Relaxed structures from a DFT study of CH2C adsorbed on Ru(10-11)

They can include metastable forms and reference structures, such as a clean host or a free molecule. Learned potentials proposed many of the starting structures, and made any amorphous part.

A slab (C2H2Ru56), relaxed in rev-vdW-DF2 with the first 28 atoms held:
60
Lattice="9.7555 0 0 -4.8777 9.4871 0 0 0 22.5" pbc="T T F"
Ru 3.493 0 6
Ru 8.371 1.355 6
Ru 3.493 2.711 6
Ru -1.385 4.066 6
Ru 3.493 5.421 6
Ru -1.385 6.777 6
Ru 3.493 8.132 6
Ru 0.866 0 6.343
Ru 5.743 1.355 6.343
Ru 0.866 2.711 6.343
Ru 5.744 4.066 6.343
Ru 0.866 5.421 6.343
Ru 5.744 6.777 6.343
Ru 0.866 8.132 6.343
Ru 7.241 0 8.058
Ru 2.363 1.355 8.058
Ru 7.241 2.711 8.058
Ru 2.363 4.066 8.058
Ru -2.515 5.421 8.058
Ru 2.363 6.777 8.058
Ru -2.515 8.132 8.058
Ru 4.614 0 8.401
Ru -0.264 1.355 8.401
Ru 4.614 2.711 8.401
Ru -0.264 4.066 8.401
Ru 4.614 5.421 8.401
Ru -0.264 6.777 8.401
Ru 4.614 8.132 8.401
Ru 1.212 0.006 10.138
Ru 6.105 1.365 10.133
Ru 1.228 5.426 10.149
Ru 6.099 6.789 10.138
Ru 1.216 2.716 10.157
Ru 6.09 4.076 10.151
Ru 1.229 8.138 10.16
Ru 8.35 0.006 10.486
Ru 3.47 1.356 10.492
Ru 8.347 2.726 10.486
Ru 3.467 4.067 10.492
Ru -1.395 5.436 10.493
Ru 3.466 6.775 10.478
Ru -1.405 8.137 10.454
Ru 5.003 2.722 12.142
Ru 0.133 4.06 12.149
Ru 4.997 5.428 12.142
Ru 5 8.137 12.137
Ru 5 0.006 12.168
Ru 0.129 1.35 12.15
Ru 0.137 6.8 12.216
Ru 7.2 1.363 12.422
Ru 2.334 2.708 12.428
Ru 7.211 4.074 12.421
Ru 2.36 5.408 12.442
Ru -2.546 6.762 12.443
Ru 2.4 8.15 12.442
Ru 2.357 0.018 12.487
C -1.143 8.123 13.304
C -0.369 7.473 14.309
H -0.78 6.623 14.869
H 0.402 8.031 14.853

A slab (C2H2Ru56), relaxed in rev-vdW-DF2 with the first 28 atoms held:
60
Lattice="9.7555 0 0 -4.8777 9.4871 0 0 0 22.5" pbc="T T F"
Ru 3.493 0 6
Ru 8.371 1.355 6
Ru 3.493 2.711 6
Ru -1.385 4.066 6
Ru 3.493 5.421 6
Ru -1.385 6.777 6
Ru 3.493 8.132 6
Ru 0.866 0 6.343
Ru 5.743 1.355 6.343
Ru 0.866 2.711 6.343
Ru 5.744 4.066 6.343
Ru 0.866 5.421 6.343
Ru 5.744 6.777 6.343
Ru 0.866 8.132 6.343
Ru 7.241 0 8.058
Ru 2.363 1.355 8.058
Ru 7.241 2.711 8.058
Ru 2.363 4.066 8.058
Ru -2.515 5.421 8.058
Ru 2.363 6.777 8.058
Ru -2.515 8.132 8.058
Ru 4.614 0 8.401
Ru -0.264 1.355 8.401
Ru 4.614 2.711 8.401
Ru -0.264 4.066 8.401
Ru 4.614 5.421 8.401
Ru -0.264 6.777 8.401
Ru 4.614 8.132 8.401
Ru 1.23 2.716 10.135
Ru 6.106 4.084 10.147
Ru 6.095 6.782 10.114
Ru 1.23 8.139 10.137
Ru 1.219 0.004 10.159
Ru 6.095 1.366 10.156
Ru 1.235 5.428 10.165
Ru 8.349 0.018 10.481
Ru 3.473 1.355 10.489
Ru -1.399 2.725 10.495
Ru 3.474 4.062 10.476
Ru -1.407 5.433 10.464
Ru 3.487 6.788 10.478
Ru -1.406 8.123 10.505
Ru 5.012 0.014 12.142
Ru 0.129 1.358 12.144
Ru 5.005 2.726 12.146
Ru 5.03 5.435 12.123
Ru 5.016 8.131 12.138
Ru 0.14 4.106 12.219
Ru 0.147 6.763 12.174
Ru 2.341 0.023 12.433
Ru 7.215 1.352 12.427
Ru 2.326 2.725 12.425
Ru 2.401 5.435 12.436
Ru 2.341 8.135 12.421
Ru 7.245 4.018 12.467
Ru -2.506 6.835 12.542
C -1.152 5.345 13.337
C -1.565 6.133 14.445
H -0.862 6.817 14.934
H -2.391 5.797 15.085

A slab (C2H2Ru56), relaxed in rev-vdW-DF2 with the first 28 atoms held:
60
Lattice="9.7555 0 0 -4.8777 9.4871 0 0 0 22.5" pbc="T T F"
Ru 3.493 0 6
Ru 8.371 1.355 6
Ru 3.493 2.711 6
Ru -1.385 4.066 6
Ru 3.493 5.421 6
Ru -1.385 6.777 6
Ru 3.493 8.132 6
Ru 0.866 0 6.343
Ru 5.743 1.355 6.343
Ru 0.866 2.711 6.343
Ru 5.744 4.066 6.343
Ru 0.866 5.421 6.343
Ru 5.744 6.777 6.343
Ru 0.866 8.132 6.343
Ru 7.241 0 8.058
Ru 2.363 1.355 8.058
Ru 7.241 2.711 8.058
Ru 2.363 4.066 8.058
Ru -2.515 5.421 8.058
Ru 2.363 6.777 8.058
Ru -2.515 8.132 8.058
Ru 4.614 0 8.401
Ru -0.264 1.355 8.401
Ru 4.614 2.711 8.401
Ru -0.264 4.066 8.401
Ru 4.614 5.421 8.401
Ru -0.264 6.777 8.401
Ru 4.614 8.132 8.401
Ru 1.225 5.425 10.149
Ru 1.227 8.136 10.149
Ru 1.229 0.005 10.152
Ru 6.109 1.362 10.152
Ru 1.221 2.726 10.152
Ru 6.1 4.061 10.163
Ru 6.114 6.798 10.167
Ru -1.378 8.166 10.44
Ru 8.354 0.008 10.487
Ru 3.471 1.362 10.489
Ru 8.362 2.705 10.476
Ru 3.492 4.071 10.486
Ru -1.414 5.426 10.49
Ru 3.479 6.783 10.476
Ru 0.144 1.371 12.147
Ru 4.993 2.671 12.147
Ru 0.122 4.072 12.147
Ru 0.111 6.789 12.133
Ru 4.994 8.172 12.147
Ru 0.129 9.479 12.139
Ru 5.013 5.418 12.175
Ru 7.223 1.334 12.427
Ru 2.351 2.736 12.426
Ru 2.336 5.435 12.417
Ru 2.348 8.123 12.425
Ru -2.533 9.482 12.428
Ru 7.274 4 12.519
Ru -2.53 6.814 12.51
C 6.318 5.488 13.696
C 6.709 4.562 14.666
H 5.977 3.878 15.109
H -2.138 4.729 15.257

A slab (C2H2Ru56), relaxed in rev-vdW-DF2 with the first 28 atoms held:
60
Lattice="9.7555 0 0 -4.8777 9.4871 0 0 0 22.5" pbc="T T F"
Ru 3.493 0 6
Ru 8.371 1.355 6
Ru 3.493 2.711 6
Ru -1.385 4.066 6
Ru 3.493 5.421 6
Ru -1.385 6.777 6
Ru 3.493 8.132 6
Ru 0.866 0 6.343
Ru 5.743 1.355 6.343
Ru 0.866 2.711 6.343
Ru 5.744 4.066 6.343
Ru 0.866 5.421 6.343
Ru 5.744 6.777 6.343
Ru 0.866 8.132 6.343
Ru 7.241 0 8.058
Ru 2.363 1.355 8.058
Ru 7.241 2.711 8.058
Ru 2.363 4.066 8.058
Ru -2.515 5.421 8.058
Ru 2.363 6.777 8.058
Ru -2.515 8.132 8.058
Ru 4.614 0 8.401
Ru -0.264 1.355 8.401
Ru 4.614 2.711 8.401
Ru -0.264 4.066 8.401
Ru 4.614 5.421 8.401
Ru -0.264 6.777 8.401
Ru 4.614 8.132 8.401
Ru 1.234 2.716 10.134
Ru 6.096 4.071 10.114
Ru 6.105 6.772 10.148
Ru 1.227 8.141 10.135
Ru 1.215 0.004 10.156
Ru 6.097 1.367 10.159
Ru 1.234 5.428 10.165
Ru 8.349 0.013 10.488
Ru 3.471 1.349 10.483
Ru -1.403 2.728 10.502
Ru 3.486 4.069 10.477
Ru -1.409 5.418 10.464
Ru 3.474 6.79 10.478
Ru -1.401 8.125 10.496
Ru 5.002 0.013 12.144
Ru 0.133 1.356 12.144
Ru 5.015 2.723 12.137
Ru 5.029 5.415 12.124
Ru 4.999 8.129 12.148
Ru 0.146 4.098 12.174
Ru 0.139 6.75 12.219
Ru 2.333 0.011 12.424
Ru 7.218 1.342 12.437
Ru 2.34 2.721 12.42
Ru 2.4 5.424 12.436
Ru 2.323 8.134 12.423
Ru 7.248 4.021 12.54
Ru -2.512 6.832 12.461
C -1.151 5.492 13.334
C -1.592 4.732 14.453
H -0.912 4.031 14.951
H -2.406 5.103 15.089

A slab (C2H2Ru56), relaxed in rev-vdW-DF2 with the first 28 atoms held:
60
Lattice="9.7555 0 0 -4.8777 9.4871 0 0 0 22.5" pbc="T T F"
Ru 3.493 0 6
Ru 8.371 1.355 6
Ru 3.493 2.711 6
Ru -1.385 4.066 6
Ru 3.493 5.421 6
Ru -1.385 6.777 6
Ru 3.493 8.132 6
Ru 0.866 0 6.343
Ru 5.743 1.355 6.343
Ru 0.866 2.711 6.343
Ru 5.744 4.066 6.343
Ru 0.866 5.421 6.343
Ru 5.744 6.777 6.343
Ru 0.866 8.132 6.343
Ru 7.241 0 8.058
Ru 2.363 1.355 8.058
Ru 7.241 2.711 8.058
Ru 2.363 4.066 8.058
Ru -2.515 5.421 8.058
Ru 2.363 6.777 8.058
Ru -2.515 8.132 8.058
Ru 4.614 0 8.401
Ru -0.264 1.355 8.401
Ru 4.614 2.711 8.401
Ru -0.264 4.066 8.401
Ru 4.614 5.421 8.401
Ru -0.264 6.777 8.401
Ru 4.614 8.132 8.401
Ru 1.216 0.005 10.147
Ru 1.233 2.714 10.135
Ru 6.106 4.075 10.149
Ru 6.106 6.783 10.148
Ru 6.091 1.366 10.155
Ru 1.24 5.427 10.161
Ru 1.221 8.141 10.158
Ru 8.349 0.006 10.495
Ru 3.481 1.357 10.496
Ru 8.348 2.715 10.479
Ru 3.473 4.059 10.466
Ru -1.385 5.426 10.499
Ru 3.468 6.788 10.477
Ru -1.4 8.135 10.48
Ru 0.132 1.362 12.145
Ru 4.997 2.724 12.149
Ru 5.007 5.422 12.136
Ru 4.998 8.135 12.149
Ru 5.007 0.021 12.151
Ru 0.128 4.057 12.197
Ru 0.097 6.821 12.204
Ru 7.218 1.379 12.428
Ru 2.362 2.66 12.424
Ru 7.205 4.069 12.425
Ru -2.562 6.791 12.427
Ru 2.372 8.198 12.43
Ru -2.548 9.483 12.422
Ru 2.409 5.425 12.485
C 0.737 5.369 13.592
C 0.105 6.308 14.421
H -0.891 6.087 14.828
H 0.689 7.033 14.998
